Relaxed surfaces of Mg3Ga5Be (P-62m)

Miller indices refer to the conventional cell with roughly a = 6.8 Å, c = 3.8 Å. A slab's termination, or an adsorbate's site, needn't be the most stable one. Unless it was free, the lattice is the bulk crystal's, which may come from another functional.

A (11-21) slab (4 Be, 20 Ga and 12 Mg atoms), relaxed in RPBE with the first 18 atoms held:
36
Lattice="8.0199 0 0 -1.2376 7.9238 0 0 0 23.47" pbc="T T F"
Ga 1.113 1.3 9.757
Be 2.772 3.239 9.818
Mg 5.809 6.787 10.414
Ga 5.167 3.804 10.497
Ga 2.961 5.692 10.497
Mg 3.961 1.019 10.818
Mg 0.395 4.071 10.818
Ga 6.782 1.677 11.116
Ga 0.611 6.96 11.116
Ga 2.961 3.46 12.354
Be 4.621 5.398 12.415
Mg 0.875 1.022 13.011
Ga 7.015 5.963 13.094
Ga 4.809 7.852 13.094
Mg 5.809 3.178 13.415
Mg 2.244 6.23 13.415
Ga 3.696 1.195 13.713
Ga 0.611 3.837 13.713
Be 0.937 1.095 7.371
Ga 6.207 7.251 7.451
Ga 3.272 1.603 7.796
Ga 1.079 3.48 7.796
Mg 3.898 4.554 7.808
Mg 6.405 1.975 8.193
Mg 0.963 6.633 8.193
Ga 6.736 4.805 8.322
Ga 3.708 7.397 8.322
Be 6.44 7.523 14.957
Ga 4.792 5.598 15.098
Ga 1.992 0.118 15.702
Ga -0.191 1.986 15.702
Mg 2.617 3.058 15.839
Mg 5.216 0.424 15.967
Mg -0.386 5.219 15.967
Ga 5.481 3.24 16.43
Ga 2.356 5.916 16.43

A (11-21) slab (4 Be, 20 Ga and 12 Mg atoms), relaxed in RPBE with the first 18 atoms held:
36
Lattice="8.0199 0 0 -1.2376 7.9238 0 0 0 23.47" pbc="T T F"
Be 0.937 1.095 6.121
Ga 6.207 7.251 6.201
Ga 3.272 1.603 6.546
Ga 1.079 3.48 6.546
Mg 3.898 4.554 6.558
Mg 6.405 1.975 6.943
Mg 0.963 6.633 6.943
Ga 6.736 4.805 7.072
Ga 3.708 7.397 7.072
Ga 1.113 1.3 8.507
Be 2.772 3.239 8.568
Ga 5.167 3.804 9.247
Ga 2.961 5.692 9.247
Mg 5.809 6.787 9.164
Mg 3.961 1.019 9.568
Mg 0.395 4.071 9.568
Ga 6.782 1.677 9.866
Ga 0.611 6.96 9.866
Ga 2.991 3.495 11.086
Be 4.632 5.411 11.205
Mg 0.905 1.058 11.713
Ga 7.058 5.951 11.817
Ga 4.79 7.892 11.817
Mg 5.917 3.208 12.172
Mg 2.257 6.341 12.172
Ga 3.681 1.334 12.526
Ga 0.75 3.842 12.526
Be 6.434 7.517 13.661
Ga 4.78 5.585 13.805
Ga 1.97 0.092 14.444
Ga -0.213 1.961 14.444
Mg 5.213 0.373 14.692
Mg -0.436 5.208 14.692
Mg 2.557 2.987 14.798
Ga 5.428 3.2 15.128
Ga 2.324 5.857 15.128

A (11-21) slab with Cl added as an adsorbate (4 Be, 1 Cl, 20 Ga and 12 Mg atoms), relaxed in RPBE with the first 18 atoms held:
37
Lattice="8.0199 0 0 -1.2376 7.9238 0 0 0 23.47" pbc="T T F"
Ga 5.481 3.24 5.79
Ga 2.356 5.916 5.79
Mg 5.216 0.424 6.253
Mg -0.386 5.219 6.253
Mg 2.617 3.058 6.381
Ga 1.992 0.118 6.518
Ga -0.191 1.986 6.518
Ga 4.792 5.598 7.122
Be 6.44 7.523 7.263
Ga 3.696 1.195 8.507
Ga 0.611 3.837 8.507
Mg 5.809 3.178 8.805
Mg 2.244 6.23 8.805
Ga 7.015 5.963 9.126
Ga 4.809 7.852 9.126
Mg 0.875 1.022 9.209
Be 4.621 5.398 9.805
Ga 2.961 3.46 9.866
Ga 0.661 6.88 11.135
Ga 6.679 1.581 11.235
Mg 3.899 1.024 11.341
Mg 0.294 4.051 11.38
Ga 5.163 3.807 11.754
Ga 2.987 5.695 11.785
Mg 5.909 6.657 11.753
Ga 1.119 1.22 12.275
Be 2.727 3.244 12.406
Ga 3.853 7.552 13.574
Ga 6.733 4.783 13.914
Ga 0.962 3.271 14.174
Mg 6.354 2.014 14.281
Mg 1.074 6.605 14.29
Ga 3.266 1.557 14.351
Mg 3.923 4.487 14.501
Be 0.964 1.003 14.743
Ga 6.23 7.21 14.672
Cl 2.377 5.491 16.134

A (11-21) slab with Cl added as an adsorbate (4 Be, 1 Cl, 20 Ga and 12 Mg atoms), relaxed in RPBE with the first 18 atoms held:
37
Lattice="8.0199 0 0 -1.2376 7.9238 0 0 0 23.47" pbc="T T F"
Be 0.937 1.095 6.121
Ga 6.207 7.251 6.201
Ga 3.272 1.603 6.546
Ga 1.079 3.48 6.546
Mg 3.898 4.554 6.558
Mg 6.405 1.975 6.943
Mg 0.963 6.633 6.943
Ga 6.736 4.805 7.072
Ga 3.708 7.397 7.072
Ga 1.113 1.3 8.507
Be 2.772 3.239 8.568
Ga 5.167 3.804 9.247
Ga 2.961 5.692 9.247
Mg 5.809 6.787 9.164
Mg 3.961 1.019 9.568
Mg 0.395 4.071 9.568
Ga 6.782 1.677 9.866
Ga 0.611 6.96 9.866
Ga 2.937 3.468 11.091
Be 4.625 5.404 11.218
Ga 4.741 7.837 11.825
Mg 0.821 0.924 11.869
Ga -0.917 5.888 11.908
Mg 2.25 6.348 12.048
Mg 5.85 3.22 12.067
Ga 3.588 1.302 12.609
Ga 0.722 3.724 12.653
Ga 4.673 5.325 13.791
Be 6.247 7.166 13.908
Ga 6.823 1.506 14.104
Ga 0.562 7.188 14.398
Ga 2.164 5.048 14.652
Ga 4.524 2.775 14.815
Mg 3.421 7.709 14.831
Mg 7.203 4.5 14.997
Mg 1.679 2.144 15.062
Cl 0.137 3.06 16.805

A (11-21) slab with Cl added as an adsorbate (4 Be, 1 Cl, 20 Ga and 12 Mg atoms), relaxed in RPBE with the first 18 atoms held:
37
Lattice="8.0199 0 0 -1.2376 7.9238 0 0 0 23.47" pbc="T T F"
Be 0.937 1.095 6.121
Ga 6.207 7.251 6.201
Ga 3.272 1.603 6.546
Ga 1.079 3.48 6.546
Mg 3.898 4.554 6.558
Mg 6.405 1.975 6.943
Mg 0.963 6.633 6.943
Ga 6.736 4.805 7.072
Ga 3.708 7.397 7.072
Ga 1.113 1.3 8.507
Be 2.772 3.239 8.568
Ga 5.167 3.804 9.247
Ga 2.961 5.692 9.247
Mg 5.809 6.787 9.164
Mg 3.961 1.019 9.568
Mg 0.395 4.071 9.568
Ga 6.782 1.677 9.866
Ga 0.611 6.96 9.866
Ga 3.002 3.504 11.141
Be 4.614 5.436 11.186
Mg 0.974 1.109 11.676
Ga 6.022 0.006 11.84
Ga 7.076 5.989 11.808
Mg 5.942 3.253 12.111
Mg 2.271 6.392 12.199
Ga 0.725 3.868 12.491
Ga 3.758 1.387 12.695
Be 6.441 7.562 13.614
Ga 4.746 5.612 13.709
Ga 1.935 0.079 14.363
Ga -0.227 2.02 14.382
Mg -0.489 5.234 14.682
Mg 5.406 0.37 14.925
Mg 2.467 2.995 14.877
Ga 5.35 3.238 15.006
Ga 2.295 5.821 15.208
Cl 3.496 7.282 16.979

A (11-21) slab (4 Be, 20 Ga and 12 Mg atoms), relaxed in RPBE with the first 18 atoms held:
36
Lattice="8.0199 0 0 -1.2376 7.9238 0 0 0 23.47" pbc="T T F"
Ga 5.481 3.24 5.79
Ga 2.356 5.916 5.79
Mg 5.216 0.424 6.253
Mg -0.386 5.219 6.253
Mg 2.617 3.058 6.381
Ga 1.992 0.118 6.518
Ga -0.191 1.986 6.518
Ga 4.792 5.598 7.122
Be 6.44 7.523 7.263
Ga 3.696 1.195 8.507
Ga 0.611 3.837 8.507
Mg 5.809 3.178 8.805
Mg 2.244 6.23 8.805
Ga 7.015 5.963 9.126
Ga 4.809 7.852 9.126
Mg 0.875 1.022 9.209
Be 4.621 5.398 9.805
Ga 2.961 3.46 9.866
Ga 6.745 1.671 11.088
Ga 0.61 6.922 11.087
Mg 4.005 0.916 11.439
Mg 0.287 4.1 11.438
Ga 5.153 3.802 11.742
Ga 2.96 5.678 11.744
Mg 5.783 6.757 11.852
Ga 1.114 1.301 12.296
Be 2.717 3.175 12.322
Mg 6.331 1.879 13.992
Ga 6.64 4.73 13.967
Mg 0.878 6.549 13.991
Ga 3.645 7.289 13.967
Ga 3.176 1.518 14.377
Ga 1.006 3.374 14.372
Mg 3.799 4.435 14.411
Be 0.86 1.007 14.736
Ga 6.14 7.176 14.776

A (11-21) slab (4 Be, 20 Ga and 12 Mg atoms), relaxed in RPBE with the first 18 atoms held:
36
Lattice="8.0199 0 0 -1.2376 7.9238 0 0 0 23.47" pbc="T T F"
Be 0.937 1.095 6.121
Ga 6.207 7.251 6.201
Ga 3.272 1.603 6.546
Ga 1.079 3.48 6.546
Mg 3.898 4.554 6.558
Mg 6.405 1.975 6.943
Mg 0.963 6.633 6.943
Ga 6.736 4.805 7.072
Ga 3.708 7.397 7.072
Ga 1.113 1.3 8.507
Be 2.772 3.239 8.568
Ga 5.167 3.804 9.247
Ga 2.961 5.692 9.247
Mg 5.809 6.787 9.164
Mg 3.961 1.019 9.568
Mg 0.395 4.071 9.568
Ga 6.782 1.677 9.866
Ga 0.611 6.96 9.866
Ga 2.983 3.487 11.091
Be 4.631 5.413 11.208
Mg 0.882 1.029 11.689
Ga 7.035 5.934 11.819
Ga 4.78 7.867 11.82
Mg 5.834 3.183 12.233
Mg 2.244 6.256 12.235
Ga 3.637 1.245 12.45
Ga 0.668 3.784 12.45
Be 6.461 7.544 13.666
Ga 4.834 5.647 13.894
Ga 2.012 0.159 14.43
Ga -0.152 2.01 14.429
Mg 2.716 3.175 14.546
Mg 5.241 0.51 14.686
Mg -0.303 5.253 14.687
Ga 5.589 3.307 15.269
Ga 2.406 6.033 15.272

A (11-21) slab with OH added as an adsorbate (4 Be, 20 Ga, 1 H, 12 Mg and 1 O atoms), relaxed in RPBE with the first 18 atoms held:
38
Lattice="8.0199 0 0 -1.2376 7.9238 0 0 0 23.47" pbc="T T F"
Ga 5.481 3.24 5.79
Ga 2.356 5.916 5.79
Mg 5.216 0.424 6.253
Mg -0.386 5.219 6.253
Mg 2.617 3.058 6.381
Ga 1.992 0.118 6.518
Ga -0.191 1.986 6.518
Ga 4.792 5.598 7.122
Be 6.44 7.523 7.263
Ga 3.696 1.195 8.507
Ga 0.611 3.837 8.507
Mg 5.809 3.178 8.805
Mg 2.244 6.23 8.805
Ga 7.015 5.963 9.126
Ga 4.809 7.852 9.126
Mg 0.875 1.022 9.209
Be 4.621 5.398 9.805
Ga 2.961 3.46 9.866
Ga 0.603 6.908 11.129
Mg 3.895 0.937 11.294
Ga 6.713 1.589 11.254
Mg 0.316 4.095 11.46
Ga 5.193 3.821 11.589
Ga 2.922 5.696 11.755
Mg 5.954 6.607 11.915
Ga 1.179 1.379 12.177
Be 2.805 3.215 12.466
Ga 3.938 7.66 13.567
Ga 4.714 2.326 13.819
Ga 6.572 4.413 13.96
Mg 0.63 6.79 14.13
Mg 7.425 1.5 14.393
Be 2.292 1.815 14.35
Ga 1.069 3.876 14.455
Mg 3.622 4.926 14.527
Ga 5.836 6.68 15.081
O 2.398 0.513 15.239
H 3.182 0.455 15.81

A (11-21) slab with OH added as an adsorbate (4 Be, 20 Ga, 1 H, 12 Mg and 1 O atoms), relaxed in RPBE with the first 18 atoms held:
38
Lattice="8.0199 0 0 -1.2376 7.9238 0 0 0 23.47" pbc="T T F"
Be 0.937 1.095 6.121
Ga 6.207 7.251 6.201
Ga 3.272 1.603 6.546
Ga 1.079 3.48 6.546
Mg 3.898 4.554 6.558
Mg 6.405 1.975 6.943
Mg 0.963 6.633 6.943
Ga 6.736 4.805 7.072
Ga 3.708 7.397 7.072
Ga 1.113 1.3 8.507
Be 2.772 3.239 8.568
Ga 5.167 3.804 9.247
Ga 2.961 5.692 9.247
Mg 5.809 6.787 9.164
Mg 3.961 1.019 9.568
Mg 0.395 4.071 9.568
Ga 6.782 1.677 9.866
Ga 0.611 6.96 9.866
Ga 2.976 3.434 11.139
Be 4.605 5.362 11.153
Ga 6.997 5.896 11.665
Ga 4.862 7.796 11.83
Mg 2.218 6.358 12.083
Mg 0.818 0.913 12.293
Mg 5.959 3.129 12.256
Ga 3.774 1.23 12.531
Ga 0.696 3.922 12.487
Ga 4.419 5.278 13.63
Mg 5.751 0.529 14.62
Mg -0.93 6.046 14.564
Ga 1.485 7.789 14.63
Ga 1.93 5.196 14.768
Ga 0.099 3.143 14.953
Mg 2.949 2.568 15.129
Be 0.685 0.877 15.241
Ga 5.566 3.489 15.26
O 6.28 7.8 15.747
H 6.174 7.73 16.713

A (11-21) slab (4 Be, 20 Ga and 12 Mg atoms), relaxed in RPBE with the first 18 atoms held:
36
Lattice="8.0199 0 0 -1.2376 7.9238 0 0 0 23.47" pbc="T T F"
Ga 5.481 3.24 5.79
Ga 2.356 5.916 5.79
Mg 5.216 0.424 6.253
Mg -0.386 5.219 6.253
Mg 2.617 3.058 6.381
Ga 1.992 0.118 6.518
Ga -0.191 1.986 6.518
Ga 4.792 5.598 7.122
Be 6.44 7.523 7.263
Ga 3.696 1.195 8.507
Ga 0.611 3.837 8.507
Mg 5.809 3.178 8.805
Mg 2.244 6.23 8.805
Ga 7.015 5.963 9.126
Ga 4.809 7.852 9.126
Mg 0.875 1.022 9.209
Be 4.621 5.398 9.805
Ga 2.961 3.46 9.866
Ga 0.562 6.891 11.093
Ga 6.702 1.58 11.252
Mg 3.925 0.904 11.352
Mg 0.228 4.098 11.445
Ga 5.141 3.781 11.632
Ga 2.913 5.72 11.738
Mg 5.845 6.614 11.973
Ga 1.182 1.36 12.123
Be 2.753 3.278 12.349
Ga 3.771 7.602 13.799
Ga 4.577 2.241 14.018
Ga 6.423 4.313 14.024
Mg 0.656 6.948 14.032
Be 2.209 2.052 14.118
Mg 7.492 1.438 14.397
Ga 0.949 4.007 14.426
Mg 3.551 4.868 14.528
Ga 5.866 6.636 15.102
